Relaxed surfaces of Sb3AsTe6 (P21/m)

Miller indices refer to the conventional cell with roughly a = 12.8 Å, b = 4.2 Å, c = 13.7 Å, beta = 108.9°. A slab's termination, or an adsorbate's site, needn't be the most stable one. Unless it was free, the lattice is the bulk crystal's, which may come from another functional.

A (10-2) slab (4 As, 12 Sb and 24 Te atoms), relaxed in r2SCAN+rVV10:
40
Lattice="4.2013 0 0 0 24.6668 0 0 0 24.9267" pbc="T T F"
Te 3.151 10.34 7.105
Te 1.05 24.113 7.379
Te 1.05 19.867 7.521
Te 3.151 3.388 7.747
Te 1.05 6.948 7.653
As 3.151 22.361 7.732
Sb 3.151 17.612 7.857
Te 1.05 15.358 8.003
Sb 1.05 11.666 8.605
Sb 3.151 8.257 9.351
Sb 3.151 1.17 9.521
Sb 1.05 4.694 9.517
Sb 1.05 20.072 10.424
Te 3.151 22.292 10.362
As 1.05 15.09 10.597
Te 3.151 17.777 10.647
Te 3.151 13.308 10.783
Te 1.05 10.032 10.875
Te 1.05 2.021 11.298
Te 3.151 5.987 11.336
Te 1.05 20.339 13.591
Te 3.151 24.305 13.629
Te 1.05 13.018 14.143
Te 3.151 16.294 14.052
Te 1.05 8.549 14.28
As 3.151 11.236 14.33
Sb 3.151 6.254 14.503
Te 1.05 4.034 14.565
Sb 1.05 0.489 15.405
Sb 3.151 21.632 15.409
Sb 1.05 18.07 15.575
Sb 3.151 14.66 16.322
Te 3.151 10.968 16.924
Sb 1.05 8.714 17.07
As 1.05 3.965 17.195
Te 1.05 22.938 17.18
Te 3.151 19.378 17.274
Te 3.151 6.459 17.406
Te 3.151 2.214 17.547
Te 1.05 15.986 17.822

A (20-5) slab (8 As, 24 Sb and 48 Te atoms), relaxed in r2SCAN+rVV10 with the first 37 atoms held:
80
Lattice="4.2013 0 0 0 61.1892 0 0 0 26.9699" pbc="T T F"
As 1.05 14.801 11.484
Sb 3.151 25.39 11.496
Te 1.05 39.669 11.526
Te 3.151 13.019 11.621
Sb 1.05 28.928 11.613
Sb 3.151 41.911 11.597
Te 1.05 44.169 11.61
Te 3.151 17.267 11.822
Sb 1.05 19.525 11.835
Sb 3.151 32.508 11.819
Te 1.05 48.417 11.811
Te 3.151 21.767 11.906
Sb 1.05 36.045 11.936
As 3.151 46.635 11.948
Te 3.151 52.155 12.423
Te 1.05 55.908 12.558
Te 3.151 59.71 12.779
Te 1.05 26.251 13.294
Te 3.151 30.053 13.515
Te 1.05 33.805 13.651
As 1.05 39.326 14.125
Sb 3.151 49.915 14.137
Te 1.05 3.005 14.167
Sb 3.151 5.247 14.238
Te 1.05 7.504 14.252
Te 3.151 37.544 14.262
Sb 1.05 53.453 14.254
Te 1.05 11.753 14.453
Te 3.151 41.792 14.463
Sb 1.05 44.05 14.477
Te 3.151 46.292 14.547
Sb 3.151 57.033 14.461
As 3.151 9.971 14.589
Sb 1.05 60.57 14.578
Te 3.151 15.491 15.064
Te 1.05 19.244 15.2
Te 3.151 23.046 15.421
Te 3.151 3.207 7.247
Te 1.05 6.835 7.465
Te 3.151 10.486 7.561
Sb 3.151 0.916 8.837
Te 1.05 15.138 8.902
Sb 3.151 17.39 9.008
Te 1.05 19.65 8.962
Sb 1.05 4.448 9.1
Te 1.05 23.915 9.168
Sb 3.151 7.966 9.325
Sb 1.05 11.472 9.319
As 3.151 22.145 9.307
Te 3.151 27.632 9.786
Te 1.05 31.371 9.969
Te 3.151 35.18 10.143
Te 1.05 1.55 10.67
Te 3.151 5.477 11.036
Te 1.05 9.336 11.134
Te 1.05 50.741 15.939
Te 3.151 54.585 16.106
Te 1.05 58.373 16.307
As 1.05 2.626 16.769
Sb 3.151 13.304 16.812
Te 1.05 27.369 16.788
Sb 3.151 29.596 16.846
Te 1.05 31.882 16.809
Te 3.151 0.857 16.912
Sb 1.05 16.822 16.913
Te 1.05 36.254 16.9
As 3.151 34.526 16.995
Te 3.151 5.122 17.126
Sb 1.05 7.377 17.067
Sb 3.151 20.331 17.127
Te 3.151 9.631 17.17
Sb 1.05 23.834 17.247
Te 1.05 14.182 18.603
Te 3.151 17.905 18.772
Te 1.05 21.571 18.951
As 1.05 27.085 19.398
Te 3.151 25.303 19.572
Sb 1.05 31.915 19.597
Te 3.151 34.131 19.584
Te 3.151 29.568 19.697

A (10-3) slab (6 As, 18 Sb and 36 Te atoms), relaxed in r2SCAN+rVV10 with the first 30 atoms held:
60
Lattice="4.2013 0 0 0 36.7592 0 0 0 29.168" pbc="T T F"
Te 1.05 8.833 11.443
Te 3.151 27.224 11.537
Te 1.05 30.957 11.942
Te 3.151 12.518 12.321
As 1.05 14.305 12.313
Te 3.151 34.733 12.435
Te 3.151 16.74 12.827
Sb 1.05 18.991 13.003
Sb 3.151 24.866 13.086
Te 3.151 21.222 13.235
Sb 1.05 28.386 13.457
Sb 3.151 31.942 13.92
Te 1.05 2.347 14.142
Sb 1.05 35.462 14.291
Sb 3.151 4.577 14.374
Te 1.05 6.828 14.549
Te 1.05 25.595 14.941
As 3.151 9.264 15.063
Te 1.05 11.051 15.055
Te 3.151 29.371 15.435
Te 1.05 33.104 15.84
Te 3.151 14.736 15.933
Te 1.05 18.469 16.339
Te 3.151 0.03 16.718
As 1.05 1.817 16.71
Te 3.151 22.246 16.832
Te 3.151 4.253 17.224
Sb 1.05 6.504 17.4
Sb 3.151 12.379 17.483
Te 3.151 8.735 17.631
Te 3.151 3.002 7.241
Te 1.05 6.609 7.622
Te 3.151 10.323 8.019
Sb 3.151 0.64 8.712
Sb 1.05 4.159 9.154
Sb 3.151 7.632 9.546
Te 1.05 14.83 9.762
Sb 1.05 11.142 9.859
Sb 3.151 17.067 10.029
Te 1.05 19.324 10.147
Te 1.05 1.181 10.574
As 3.151 21.787 10.67
Te 1.05 23.562 10.659
Te 3.151 5.076 11.151
Sb 1.05 15.919 17.87
Sb 3.151 19.407 18.344
Te 1.05 26.455 18.507
Sb 1.05 22.893 18.712
Sb 3.151 28.674 18.723
Te 1.05 30.958 18.857
As 3.151 33.59 19.243
Te 1.05 13.125 19.333
Te 1.05 35.318 19.273
Te 3.151 16.871 19.806
Te 1.05 20.517 20.25
Te 3.151 24.193 21.138
As 1.05 25.982 21.09
Te 3.151 28.439 21.564
Sb 1.05 30.787 21.639
Te 3.151 32.997 21.793

A (20-3) slab (6 As, 18 Sb and 36 Te atoms), relaxed in r2SCAN+rVV10 with the first 34 atoms held:
60
Lattice="4.2013 0 0 0 38.3931 0 0 0 30.2243" pbc="T T F"
Te 3.151 6.9 11.799
Te 1.05 21.277 12.184
Te 3.151 36.884 12.532
Te 1.05 3.184 12.633
Sb 1.05 26.314 12.842
Te 3.151 17.631 13.086
Sb 1.05 34.709 13.081
Te 1.05 13.869 13.527
Sb 3.151 22.881 13.703
Te 3.151 32.535 13.69
As 1.05 30.071 14.043
As 3.151 12.194 14.149
Te 1.05 9.729 14.502
Sb 1.05 19.383 14.489
Te 3.151 28.395 14.665
Sb 3.151 7.555 15.111
Te 1.05 24.633 15.106
Sb 3.151 15.95 15.35
Te 3.151 0.688 15.559
Te 1.05 5.381 15.66
Te 3.151 20.988 16.008
Te 1.05 35.365 16.393
Te 3.151 12.579 16.742
Te 1.05 17.272 16.842
Sb 1.05 2.01 17.051
Sb 1.05 10.404 17.291
Te 3.151 31.72 17.295
Te 1.05 27.957 17.736
Te 3.151 8.23 17.899
Sb 3.151 36.969 17.912
As 1.05 5.766 18.253
As 3.151 26.282 18.358
Te 1.05 23.818 18.712
Sb 1.05 33.471 18.699
Te 3.151 10.936 7.212
Te 1.05 7.22 8.02
Sb 1.05 12.164 8.737
Te 3.151 3.586 8.854
Te 1.05 38.212 9.316
Sb 3.151 8.734 9.538
As 3.151 36.533 9.938
Sb 1.05 5.29 10.259
Te 1.05 34.061 10.278
Te 1.05 10.543 10.967
Sb 3.151 31.877 10.952
Sb 3.151 1.888 11.124
Te 3.151 24.974 11.362
Te 1.05 29.695 11.461
Te 3.151 4.103 18.888
Te 1.05 0.324 19.309
Sb 3.151 21.527 19.329
Sb 3.151 30.061 19.561
Te 1.05 19.406 19.82
Te 3.151 35.081 20.156
Te 3.151 26.65 20.932
Te 1.05 31.415 21.039
Sb 1.05 24.433 21.442
Te 3.151 22.272 22.092
As 1.05 19.68 22.449
Te 3.151 18.063 22.996

A (10-2) slab (6 As, 18 Sb and 36 Te atoms), relaxed in r2SCAN+rVV10 with the first 20 atoms held:
60
Lattice="4.2013 0 0 0 24.6668 0 0 0 31.4788" pbc="T T F"
Te 3.151 24.017 13.692
Te 1.05 12.685 13.939
Te 1.05 20.213 13.88
Te 3.151 16.468 14.146
Te 1.05 8.44 14.194
As 3.151 10.928 14.266
Sb 3.151 6.194 14.422
Te 1.05 3.957 14.592
Sb 1.05 0.398 15.388
Sb 3.151 21.535 15.651
Sb 1.05 17.954 15.828
Sb 3.151 14.424 16.091
Te 3.151 10.865 16.887
Sb 1.05 8.629 17.057
As 1.05 3.894 17.213
Te 3.151 6.383 17.285
Te 1.05 23.021 17.332
Te 3.151 2.137 17.54
Te 3.151 19.276 17.599
Te 1.05 15.472 17.787
Te 3.151 9.914 6.804
Te 1.05 6.464 7.44
Te 1.05 19.532 7.71
Te 1.05 23.802 7.663
Te 3.151 2.812 7.81
Sb 3.151 17.219 7.848
Te 1.05 14.987 7.912
As 3.151 22.037 7.934
Sb 1.05 11.23 8.298
Sb 3.151 7.83 9.091
Sb 1.05 4.327 9.446
Sb 3.151 0.835 9.821
As 1.05 14.571 10.492
Te 1.05 9.623 10.595
Te 3.151 12.784 10.577
Te 3.151 17.263 10.627
Sb 1.05 19.608 10.56
Te 3.151 21.823 10.553
Te 3.151 5.694 11.181
Te 1.05 1.909 11.482
Te 3.151 12.914 19.997
Te 1.05 9.128 20.298
Te 1.05 2.038 20.902
Te 3.151 5.199 20.884
Te 1.05 17.667 20.926
Sb 3.151 19.882 20.918
Te 1.05 22.226 20.852
As 3.151 0.251 20.987
Sb 1.05 13.987 21.657
Sb 3.151 10.495 22.033
Sb 1.05 6.992 22.387
Sb 3.151 3.592 23.18
As 1.05 17.452 23.545
Sb 1.05 22.271 23.631
Te 3.151 24.503 23.567
Te 1.05 12.01 23.669
Te 3.151 15.687 23.815
Te 3.151 19.957 23.769
Te 3.151 8.358 24.039
Te 1.05 4.908 24.675
